Relaxed structures from a DFT study of N at the coincidence interface of Ru(0001) with Ta-terminated WC-type TaN(0001)

They can include metastable forms and reference structures, such as a clean host or a free molecule. Learned potentials proposed many of the starting structures, and made any amorphous part.

A periodic cell (N40Ru96Ta52), relaxed in r2SCAN with the first 42 atoms held:
188
Lattice="10.8172 0 0 -5.4086 9.368 0 -5.4086 3.1227 23.8692" pbc="T T T"
Ru -0.046 1.542 0.071
Ru 8.016 1.461 0.108
Ru 2.66 1.69 0.108
Ru -1.348 3.868 0.1
Ru 1.404 4 0.096
Ru -2.651 6.147 0.096
Ru -0.004 6.244 0.089
Ru 5.537 6.213 0.108
Ru 2.725 6.268 0.1
Ru -4.056 8.632 0.071
Ru -1.39 8.596 0.1
Ru 1.235 8.585 0.096
Ru 4.089 8.559 0.071
Ru 5.303 1.584 0.248
Ru 6.787 3.802 0.248
Ru 4.124 3.978 0.248
N 0.848 2.87 20.222
N -6.237 6.509 20.219
N -3.352 7.193 20.222
N 2.492 8.669 20.222
N -5.413 9.367 20.196
N -2.526 10.082 20.219
N -7.475 11.509 20.219
N 3.747 3.616 20.254
N -4.156 4.309 20.254
N -1.231 5.017 20.259
N 1.672 5.795 20.259
N -0.453 7.92 20.259
N 0.396 10.807 20.254
Ta 5.404 3.121 21.706
Ta -2.441 3.787 21.707
Ta 0.52 4.522 21.709
Ta 3.342 5.363 21.707
Ta -4.619 5.99 21.709
Ta -1.757 6.651 21.709
Ta 1.225 7.559 21.709
Ta -6.657 8.221 21.673
Ta -3.798 8.862 21.673
Ta -0.914 9.583 21.707
Ta -8.734 10.367 21.709
Ta -5.783 11.017 21.673
Ta -2.886 11.743 21.709
Ru -1.373 2.316 2.248
Ru 0.001 4.688 2.219
Ru -1.354 7.04 2.22
Ru 1.36 7.036 2.218
Ru 4.106 7.032 2.25
Ru -5.404 9.377 2.238
Ru -2.721 9.418 2.249
Ru 6.759 2.307 2.318
Ru 1.325 2.362 2.258
Ru 4.025 2.38 2.319
Ru -2.689 4.674 2.268
Ru 2.717 4.714 2.269
Ru 5.454 4.712 2.317
Ru -4.031 7.058 2.26
Ru 2.716 9.346 2.256
Ru -0.019 9.376 2.27
Ru 0.007 6.266 4.339
Ru 0 1.578 4.367
Ru 2.695 1.589 4.378
Ru 5.408 1.578 4.404
Ru 8.125 1.562 4.378
Ru -1.344 3.913 4.362
Ru 1.353 3.925 4.361
Ru 4.07 3.932 4.405
Ru 6.782 3.913 4.404
Ru -2.685 6.267 4.359
Ru 2.723 6.271 4.356
Ru 5.438 6.277 4.379
Ru -4.043 8.616 4.374
Ru -1.351 8.611 4.362
Ru 1.36 8.6 4.359
Ru 4.074 8.6 4.367
Ru -1.346 2.367 6.53
Ru 1.35 2.369 6.532
Ru 4.064 2.368 6.541
Ru 6.783 2.369 6.543
Ru -2.688 4.727 6.524
Ru 0 4.71 6.494
Ru 2.709 4.697 6.509
Ru 5.426 4.717 6.526
Ru 1.382 7.049 6.492
Ru -4.026 7.07 6.534
Ru -1.332 7.076 6.503
Ru 4.096 7.05 6.521
Ru -5.39 9.396 6.53
Ru -2.69 9.414 6.534
Ru 0.023 9.401 6.524
Ru 2.733 9.39 6.522
Ru -1.365 3.944 8.625
Ru 1.32 3.933 8.607
Ru 6.78 3.954 8.649
Ru 2.762 6.242 8.573
Ru -2.66 6.333 8.629
Ru 0.019 6.292 8.576
Ru 5.471 6.291 8.65
Ru 1.399 8.612 8.601
Ru -1.321 8.674 8.632
Ru -0.006 1.591 8.656
Ru 2.696 1.623 8.666
Ru 5.434 1.614 8.662
Ru 8.135 1.582 8.656
Ru 4.073 3.938 8.65
Ru 4.113 8.597 8.651
Ru -4.027 8.651 8.661
Ru 1.435 7.021 10.624
Ru 2.654 4.641 10.715
Ru -0.069 4.8 10.69
Ru -1.187 7.177 10.713
Ru 2.733 9.371 10.745
Ru -1.403 2.412 10.812
Ru 1.257 2.439 10.815
Ru 4.122 2.418 10.837
Ru 6.768 2.444 10.805
Ru 5.438 4.689 10.784
Ru -2.724 4.806 10.772
Ru 4.152 7.026 10.813
Ru -3.92 7.141 10.832
Ru 0.116 9.443 10.759
Ru -2.651 9.494 10.816
Ru -5.384 9.41 10.855
N 2.779 6.909 12.318
Ta 2.512 2.33 13.083
Ta 5.451 3.078 13.109
Ta -2.444 3.784 13.079
Ta 0.52 4.468 13.094
Ta 3.414 5.158 13.071
Ta -4.637 5.979 13.068
Ta -1.789 6.62 13.082
Ta 1.058 7.637 13.062
Ta -6.673 8.305 13.078
Ta -3.795 8.842 13.095
Ta -0.947 9.598 13.078
Ta 2.077 10.373 13.079
Ta -5.788 11.024 13.095
N -4.156 4.293 14.539
N -1.239 5.002 14.535
N 1.637 5.725 14.549
N -2.071 2.137 14.568
N 0.846 2.839 14.575
N 3.742 3.556 14.576
N 4.573 6.477 14.563
N -3.369 7.179 14.562
N -0.495 7.895 14.559
N 2.456 8.67 14.559
N -5.421 9.355 14.58
N -2.538 10.053 14.582
N 0.382 10.794 14.551
Ta 1.223 7.424 15.942
Ta 2.489 2.381 15.971
Ta 5.398 3.103 15.969
Ta -2.5 3.82 15.959
Ta 0.413 4.546 15.959
Ta 3.315 5.271 15.95
Ta -4.591 5.983 15.955
Ta -1.685 6.699 15.96
Ta -6.679 8.148 15.951
Ta -3.765 8.865 15.967
Ta -0.86 9.587 15.965
Ta 2.06 10.311 15.958
Ta -5.833 11.03 15.967
N 0.829 2.876 17.399
N 3.738 3.595 17.403
N -4.166 4.307 17.398
N -1.253 5.028 17.399
N 1.656 5.76 17.39
N -6.253 6.473 17.387
N -3.339 7.183 17.395
N -0.434 7.909 17.397
N 2.474 8.632 17.386
N -5.423 9.353 17.389
N -2.508 10.075 17.399
N 0.399 10.793 17.4
N -7.502 11.515 17.394
Ta 5.402 3.115 18.837
Ta -2.497 3.829 18.831
Ta 0.417 4.561 18.835
Ta 3.323 5.287 18.828
Ta -4.581 5.992 18.827
Ta -1.672 6.707 18.836
Ta 1.232 7.443 18.83
Ta -6.669 8.162 18.811
Ta -3.754 8.874 18.817
Ta -0.849 9.597 18.833
Ta -8.752 10.32 18.827
Ta -5.829 11.042 18.817
Ta -2.917 11.768 18.831

A periodic cell (N40Ru96Ta52), relaxed in r2SCAN with the first 42 atoms held:
188
Lattice="10.8172 0 0 -5.4086 9.368 0 -5.4086 3.1227 23.8692" pbc="T T T"
Ru -0.046 1.542 0.071
Ru 8.016 1.461 0.108
Ru 2.66 1.69 0.108
Ru -1.348 3.868 0.1
Ru 1.404 4 0.096
Ru -2.651 6.147 0.096
Ru -0.004 6.244 0.089
Ru 5.537 6.213 0.108
Ru 2.725 6.268 0.1
Ru -4.056 8.632 0.071
Ru -1.39 8.596 0.1
Ru 1.235 8.585 0.096
Ru 4.089 8.559 0.071
Ru 5.303 1.584 0.248
Ru 6.787 3.802 0.248
Ru 4.124 3.978 0.248
N 0.848 2.87 20.222
N -6.237 6.509 20.219
N -3.352 7.193 20.222
N 2.492 8.669 20.222
N -5.413 9.367 20.196
N -2.526 10.082 20.219
N -7.475 11.509 20.219
N 3.747 3.616 20.254
N -4.156 4.309 20.254
N -1.231 5.017 20.259
N 1.672 5.795 20.259
N -0.453 7.92 20.259
N 0.396 10.807 20.254
Ta 5.404 3.121 21.706
Ta -2.441 3.787 21.707
Ta 0.52 4.522 21.709
Ta 3.342 5.363 21.707
Ta -4.619 5.99 21.709
Ta -1.757 6.651 21.709
Ta 1.225 7.559 21.709
Ta -6.657 8.221 21.673
Ta -3.798 8.862 21.673
Ta -0.914 9.583 21.707
Ta -8.734 10.367 21.709
Ta -5.783 11.017 21.673
Ta -2.886 11.743 21.709
Ru -1.393 2.295 2.25
Ru -0.014 4.668 2.219
Ru -1.37 7.02 2.217
Ru 1.345 7.017 2.22
Ru -5.424 9.358 2.24
Ru -2.739 9.399 2.249
Ru 1.306 2.34 2.263
Ru 6.741 2.289 2.323
Ru 4.006 2.359 2.319
Ru -2.705 4.654 2.269
Ru 2.701 4.694 2.27
Ru 5.437 4.692 2.322
Ru -4.049 7.039 2.258
Ru 4.086 7.013 2.253
Ru 2.697 9.327 2.263
Ru -0.038 9.357 2.267
Ru -0.024 6.225 4.335
Ru -0.033 1.542 4.37
Ru 5.376 1.541 4.406
Ru 8.091 1.521 4.382
Ru 2.662 1.556 4.383
Ru -1.377 3.875 4.364
Ru 1.324 3.891 4.361
Ru 4.036 3.897 4.406
Ru 6.744 3.874 4.411
Ru -2.72 6.23 4.356
Ru 2.692 6.231 4.367
Ru 5.401 6.24 4.383
Ru -4.076 8.581 4.371
Ru -1.384 8.573 4.355
Ru 1.327 8.557 4.36
Ru 4.042 8.561 4.373
Ru -1.399 2.305 6.531
Ru 1.305 2.32 6.54
Ru 4.017 2.314 6.544
Ru 6.732 2.309 6.548
Ru -0.051 4.647 6.496
Ru -2.739 4.668 6.518
Ru 2.667 4.65 6.53
Ru 5.375 4.664 6.547
Ru -4.083 7.016 6.521
Ru -1.384 7.016 6.49
Ru 1.331 6.981 6.497
Ru 4.038 6.989 6.54
Ru -5.439 9.346 6.532
Ru -0.024 9.34 6.505
Ru 2.674 9.321 6.532
Ru -2.74 9.36 6.523
Ru -0.076 1.522 8.65
Ru -1.442 3.847 8.628
Ru 1.266 3.866 8.63
Ru -0.049 6.196 8.568
Ru 2.695 6.181 8.63
Ru -2.743 6.257 8.607
Ru 1.34 8.51 8.606
Ru 4.039 8.542 8.644
Ru -1.376 8.595 8.602
Ru 5.38 1.518 8.659
Ru 8.069 1.48 8.652
Ru 2.634 1.554 8.665
Ru 4.014 3.862 8.661
Ru 6.71 3.87 8.658
Ru 5.405 6.226 8.665
Ru -4.098 8.595 8.658
Ru -1.325 7.059 10.635
Ru -2.806 4.723 10.742
Ru -0.2 4.672 10.697
Ru 1.311 6.835 10.692
Ru 0.046 9.305 10.747
Ru 4.042 2.313 10.795
Ru 6.638 2.319 10.819
Ru -1.51 2.379 10.845
Ru 1.211 2.384 10.835
Ru 2.637 4.567 10.767
Ru 5.344 4.591 10.822
Ru 4.079 6.875 10.823
Ru -3.995 7.076 10.814
Ru 2.575 9.089 10.846
Ru -2.704 9.405 10.8
Ru -5.369 9.306 10.895
N -6.942 9.985 12.065
Ta -0.208 1.762 13.116
Ta 2.582 2.393 13.078
Ta 5.414 3.166 13.099
Ta -2.388 3.836 13.079
Ta 0.552 4.591 13.085
Ta 3.342 5.354 13.082
Ta -4.596 5.996 13.075
Ta -1.726 6.661 13.072
Ta 1.245 7.587 13.089
Ta -6.633 8.147 13.086
Ta -3.766 8.857 13.102
Ta -0.9 9.594 13.07
Ta 2.028 10.439 13.052
N 3.765 3.632 14.549
N -4.134 4.327 14.54
N -1.201 5.046 14.54
N 1.693 5.824 14.549
N -0.431 7.934 14.528
N 0.427 10.828 14.53
N -2.047 2.176 14.557
N 0.89 2.912 14.586
N 4.592 6.523 14.56
N -3.335 7.199 14.558
N 2.512 8.682 14.559
N -5.38 9.391 14.573
N -2.498 10.091 14.566
Ta 2.091 10.344 15.948
Ta 2.519 2.421 15.966
Ta 5.423 3.135 15.96
Ta -2.475 3.848 15.955
Ta 0.442 4.588 15.962
Ta 3.345 5.309 15.962
Ta -4.561 6.009 15.959
Ta -1.653 6.73 15.953
Ta 1.255 7.47 15.956
Ta -6.646 8.187 15.957
Ta -3.734 8.895 15.962
Ta -0.83 9.618 15.954
Ta -5.805 11.067 15.963
N 0.85 2.902 17.396
N 3.756 3.619 17.398
N -4.147 4.326 17.395
N -1.234 5.05 17.396
N 1.674 5.784 17.398
N -6.231 6.495 17.391
N -3.318 7.203 17.392
N -0.416 7.933 17.394
N 2.497 8.662 17.387
N -5.403 9.378 17.384
N -2.488 10.098 17.392
N 0.418 10.816 17.392
N -7.482 11.536 17.386
Ta 5.412 3.126 18.835
Ta -2.486 3.84 18.83
Ta 0.427 4.574 18.837
Ta 3.333 5.299 18.832
Ta -4.571 6.003 18.827
Ta -1.663 6.72 18.834
Ta 1.242 7.457 18.835
Ta -6.658 8.174 18.814
Ta -3.744 8.887 18.815
Ta -0.839 9.609 18.829
Ta -8.742 10.332 18.824
Ta -5.818 11.055 18.815
Ta -2.907 11.78 18.83

A periodic cell (N40Ru95Ta52), relaxed in r2SCAN with the first 42 atoms held:
187
Lattice="10.8172 0 0 -5.4086 9.368 0 -5.4086 3.1227 23.8692" pbc="T T T"
Ru -0.046 1.542 0.071
Ru 8.016 1.461 0.108
Ru 2.66 1.69 0.108
Ru -1.348 3.868 0.1
Ru 1.404 4 0.096
Ru -2.651 6.147 0.096
Ru -0.004 6.244 0.089
Ru 5.537 6.213 0.108
Ru 2.725 6.268 0.1
Ru -4.056 8.632 0.071
Ru -1.39 8.596 0.1
Ru 1.235 8.585 0.096
Ru 4.089 8.559 0.071
Ru 5.303 1.584 0.248
Ru 6.787 3.802 0.248
Ru 4.124 3.978 0.248
N 0.848 2.87 20.222
N -6.237 6.509 20.219
N -3.352 7.193 20.222
N 2.492 8.669 20.222
N -5.413 9.367 20.196
N -2.526 10.082 20.219
N -7.475 11.509 20.219
N 3.747 3.616 20.254
N -4.156 4.309 20.254
N -1.231 5.017 20.259
N 1.672 5.795 20.259
N -0.453 7.92 20.259
N 0.396 10.807 20.254
Ta 5.404 3.121 21.706
Ta -2.441 3.787 21.707
Ta 0.52 4.522 21.709
Ta 3.342 5.363 21.707
Ta -4.619 5.99 21.709
Ta -1.757 6.651 21.709
Ta 1.225 7.559 21.709
Ta -6.657 8.221 21.673
Ta -3.798 8.862 21.673
Ta -0.914 9.583 21.707
Ta -8.734 10.367 21.709
Ta -5.783 11.017 21.673
Ta -2.886 11.743 21.709
Ru -0.002 4.665 2.22
Ru -1.355 7.016 2.224
Ru 1.359 7.015 2.224
Ru -5.409 9.355 2.238
Ru -2.723 9.395 2.249
Ru -1.379 2.294 2.25
Ru 1.322 2.338 2.264
Ru 6.757 2.288 2.331
Ru 4.02 2.358 2.321
Ru -2.69 4.65 2.27
Ru 2.715 4.691 2.272
Ru 5.451 4.687 2.322
Ru -4.033 7.034 2.261
Ru 4.101 7.009 2.255
Ru 2.713 9.324 2.257
Ru -0.02 9.354 2.269
Ru 0.006 6.222 4.346
Ru -0.005 1.539 4.371
Ru 2.689 1.548 4.381
Ru 5.402 1.534 4.396
Ru 8.122 1.517 4.379
Ru -1.35 3.87 4.378
Ru 1.35 3.885 4.367
Ru 4.064 3.891 4.422
Ru 6.775 3.874 4.41
Ru -2.689 6.224 4.364
Ru 2.719 6.225 4.368
Ru 5.431 6.234 4.383
Ru -4.048 8.574 4.37
Ru -1.354 8.565 4.36
Ru 1.358 8.553 4.374
Ru 4.069 8.556 4.372
Ru -1.365 2.296 6.544
Ru 1.346 2.308 6.545
Ru 4.056 2.303 6.536
Ru 6.78 2.304 6.544
Ru -0.01 4.639 6.505
Ru 2.709 4.637 6.535
Ru -2.705 4.659 6.532
Ru 5.424 4.653 6.55
Ru -4.036 7.008 6.539
Ru -1.339 7.008 6.508
Ru 1.38 6.979 6.515
Ru 4.082 6.984 6.535
Ru -5.398 9.337 6.532
Ru 0.022 9.332 6.524
Ru 2.725 9.323 6.528
Ru -2.697 9.354 6.52
Ru 5.454 1.536 8.612
Ru 1.313 3.85 8.624
Ru -1.404 3.852 8.629
Ru 0.017 6.192 8.578
Ru 2.759 6.163 8.63
Ru -2.671 6.254 8.623
Ru 1.421 8.501 8.644
Ru 4.101 8.523 8.648
Ru -4.035 8.582 8.646
Ru -1.326 8.581 8.613
Ru -0.019 1.509 8.652
Ru 2.685 1.545 8.69
Ru 8.078 1.489 8.673
Ru 4.076 3.841 8.689
Ru 6.762 3.826 8.69
Ru 5.465 6.226 8.656
Ru -0.123 4.666 10.668
Ru 1.401 6.827 10.705
Ru -1.216 7.079 10.681
Ru 0.134 9.28 10.682
Ru -1.505 2.316 10.816
Ru 4.137 2.316 10.807
Ru 1.208 2.359 10.842
Ru 2.68 4.519 10.777
Ru 5.402 4.633 10.815
Ru -2.765 4.741 10.777
Ru 4.15 6.895 10.824
Ru -3.931 7.079 10.81
Ru 2.774 9.155 10.831
Ru -5.403 9.328 10.828
Ru -2.641 9.37 10.823
N 0.291 10.868 11.897
Ta 2.039 10.393 13.026
Ta 2.497 2.41 13.077
Ta 5.418 3.144 13.093
Ta -2.438 3.813 13.072
Ta 0.522 4.571 13.076
Ta 3.315 5.395 13.066
Ta -4.621 6.028 13.071
Ta -1.775 6.68 13.078
Ta 1.189 7.58 13.08
Ta -6.677 8.22 13.089
Ta -3.818 8.901 13.085
Ta -0.891 9.658 13.116
Ta -5.81 11.028 13.077
N -2.073 2.158 14.547
N 0.845 2.892 14.544
N 3.755 3.645 14.528
N -4.162 4.34 14.539
N -1.237 5.046 14.523
N 1.656 5.828 14.529
N -0.469 7.944 14.538
N 2.478 8.706 14.542
N 4.566 6.532 14.56
N -3.366 7.218 14.553
N -5.428 9.386 14.572
N -2.536 10.101 14.566
N 0.388 10.836 14.582
Ta -2.499 3.851 15.949
Ta 0.414 4.586 15.947
Ta 2.492 2.427 15.953
Ta 5.401 3.147 15.963
Ta 3.322 5.314 15.951
Ta -4.586 6.018 15.954
Ta -1.677 6.735 15.951
Ta 1.228 7.474 15.95
Ta -6.675 8.19 15.957
Ta -3.762 8.901 15.958
Ta -0.859 9.623 15.969
Ta 2.065 10.349 15.951
Ta -5.831 11.066 15.953
N 0.831 2.902 17.386
N 3.738 3.624 17.394
N -4.163 4.331 17.395
N -1.25 5.052 17.391
N 1.655 5.786 17.39
N -6.249 6.497 17.389
N -3.335 7.208 17.39
N -0.433 7.935 17.396
N 2.476 8.664 17.389
N -5.419 9.38 17.385
N -2.508 10.103 17.393
N 0.402 10.822 17.399
N -7.499 11.54 17.387
Ta 5.402 3.129 18.835
Ta -2.495 3.842 18.827
Ta 0.418 4.574 18.831
Ta 3.324 5.3 18.828
Ta -4.579 6.005 18.825
Ta -1.672 6.721 18.832
Ta 1.233 7.457 18.832
Ta -6.667 8.176 18.813
Ta -3.753 8.889 18.814
Ta -0.848 9.611 18.833
Ta -8.75 10.334 18.826
Ta -5.827 11.056 18.812
Ta -2.916 11.783 18.825

A slab (N40Ru96Ta52), relaxed in r2SCAN with the first 42 atoms held:
188
Lattice="10.8172 0 0 -5.4086 9.368 0 0 0 34.49" pbc="T T F"
N 2.883 0.714 13.628
N 8.751 2.142 13.628
N 0.848 2.871 13.631
N 4.58 6.51 13.628
N -3.352 7.194 13.631
N 2.492 8.67 13.631
N 5.404 9.367 13.605
N 5.805 1.44 13.663
N 3.747 3.616 13.663
N 6.661 4.31 13.663
N -1.231 5.018 13.668
N 1.672 5.795 13.668
N -0.453 7.921 13.668
Ta 4.495 0.215 15.116
Ta 7.492 1 15.118
Ta -0.374 1.65 15.082
Ta 2.523 2.375 15.118
Ta 5.404 3.122 15.115
Ta 8.376 3.787 15.116
Ta 0.52 4.523 15.118
Ta 3.342 5.363 15.116
Ta 6.198 5.991 15.118
Ta -1.757 6.651 15.118
Ta 1.225 7.56 15.118
Ta 4.16 8.221 15.082
Ta -3.798 8.863 15.082
Ru 4.09 2.314 17.349
Ru 6.762 2.387 17.349
Ru 5.362 4.665 17.349
Ru 2.726 0.024 17.378
Ru 1.235 2.34 17.374
Ru 9.427 2.351 17.378
Ru 2.607 4.584 17.386
Ru -2.748 4.813 17.386
Ru 4.06 6.991 17.378
Ru -4.005 7.124 17.374
Ru 0.128 9.337 17.386
Ru 2.757 9.27 17.374
Ru 5.404 9.367 17.368
Ru -0.106 4.707 17.526
Ru 1.378 6.925 17.526
Ru -1.285 7.102 17.526
N -0.42 7.926 5.369
Ta 4.58 0.211 6.452
Ta 7.497 0.976 6.521
Ta -0.421 1.682 6.505
Ta 2.476 2.416 6.506
Ta 5.414 3.139 6.509
Ta 8.313 3.822 6.507
Ta 0.418 4.545 6.523
Ta 3.333 5.267 6.507
Ta 6.218 6.005 6.505
Ta -1.646 6.745 6.452
Ta 1.216 7.453 6.452
Ta 4.176 8.174 6.502
Ta -3.768 8.891 6.517
N 2.904 0.728 7.968
N 5.821 1.448 7.972
N 8.727 2.158 7.969
N 0.828 2.89 7.969
N 3.74 3.612 7.972
N 6.646 4.316 7.972
N -1.255 5.035 7.973
N 1.665 5.76 7.973
N 4.581 6.481 7.968
N -3.339 7.202 7.969
N -0.421 7.926 7.992
N 2.499 8.649 7.968
N -5.407 9.365 7.964
Ta 4.569 0.244 9.361
Ta 7.481 0.957 9.365
Ta -0.419 1.682 9.36
Ta 2.494 2.405 9.363
Ta 5.402 3.121 9.368
Ta 8.316 3.841 9.366
Ta 0.411 4.568 9.368
Ta 3.325 5.288 9.366
Ta 6.24 6.002 9.363
Ta -1.671 6.72 9.362
Ta 1.246 7.446 9.362
Ta 4.157 8.165 9.357
Ta -3.744 8.886 9.358
N 10.814 0 10.787
N 2.91 0.722 10.797
N 5.815 1.439 10.807
N 8.732 2.159 10.798
N 0.831 2.887 10.799
N 3.741 3.607 10.808
N 6.655 4.319 10.808
N -1.251 5.043 10.807
N 1.66 5.77 10.808
N 4.575 6.485 10.799
N -3.329 7.199 10.799
N -0.424 7.924 10.804
N 2.486 8.645 10.798
Ta 4.564 0.237 12.239
Ta 7.479 0.96 12.236
Ta -0.416 1.681 12.222
Ta 2.495 2.407 12.236
Ta 5.404 3.122 12.246
Ta 8.323 3.837 12.241
Ta 0.419 4.567 12.246
Ta 3.326 5.293 12.241
Ta 6.24 6 12.236
Ta -1.669 6.717 12.243
Ta 1.237 7.451 12.243
Ta 4.154 8.169 12.221
Ta -3.75 8.883 12.221
Ru 1.351 0.782 19.501
Ru 4.096 0.775 19.524
Ru 6.782 0.8 19.535
Ru 9.458 0.782 19.501
Ru -0.028 3.121 19.548
Ru 2.706 3.091 19.535
Ru 5.405 3.123 19.513
Ru 8.092 3.162 19.525
Ru 4.027 5.429 19.525
Ru 6.728 5.475 19.535
Ru -2.698 7.828 19.548
Ru 2.714 7.786 19.548
Ru 5.404 7.802 19.501
Ru 1.342 5.42 19.597
Ru -1.392 5.492 19.597
Ru 0.037 7.823 19.596
Ru 2.705 0.009 21.64
Ru 8.12 0 21.64
Ru 1.346 2.332 21.639
Ru 4.059 2.336 21.64
Ru 6.759 2.346 21.64
Ru 9.452 2.338 21.64
Ru 5.4 4.68 21.64
Ru 4.062 7.016 21.64
Ru 6.754 7.033 21.639
Ru 5.406 9.366 21.62
Ru 5.42 0.014 21.652
Ru -0.015 4.676 21.678
Ru 2.71 4.663 21.652
Ru 8.09 4.686 21.653
Ru -1.353 7.039 21.678
Ru 1.362 7.017 21.676
Ru 1.348 0.777 23.798
Ru 4.056 0.779 23.804
Ru 6.763 0.782 23.806
Ru 9.466 0.78 23.798
Ru -0.004 3.117 23.801
Ru 2.702 3.117 23.806
Ru 5.406 3.122 23.795
Ru 8.111 3.124 23.804
Ru -1.359 5.464 23.806
Ru 1.352 5.46 23.806
Ru 4.052 5.463 23.804
Ru 6.755 5.467 23.806
Ru -2.711 7.81 23.801
Ru 0 7.81 23.806
Ru 2.707 7.807 23.802
Ru 5.405 7.809 23.797
Ru 2.702 0 25.941
Ru 5.406 0.001 25.941
Ru 1.349 2.339 25.94
Ru 4.056 2.342 25.941
Ru 6.757 2.341 25.941
Ru 9.462 2.339 25.941
Ru -0.002 4.681 25.944
Ru 2.704 4.682 25.941
Ru 5.407 4.681 25.941
Ru 8.109 4.681 25.941
Ru -1.355 7.026 25.944
Ru 1.352 7.025 25.944
Ru 4.057 7.025 25.941
Ru 6.758 7.027 25.94
Ru 2.704 9.366 25.94
Ru 5.407 9.366 25.941
Ru 1.352 0.78 27.986
Ru 4.058 0.783 27.988
Ru 6.759 0.779 27.988
Ru 9.464 0.779 27.986
Ru -0.003 3.122 27.985
Ru 2.703 3.123 27.988
Ru 5.408 3.122 27.989
Ru 8.108 3.121 27.987
Ru -1.355 5.464 27.985
Ru 1.352 5.461 27.985
Ru 4.058 5.46 27.987
Ru 6.762 5.463 27.988
Ru -2.704 7.807 27.985
Ru 0.002 7.807 27.985
Ru 2.704 7.804 27.985
Ru 5.409 7.804 27.986
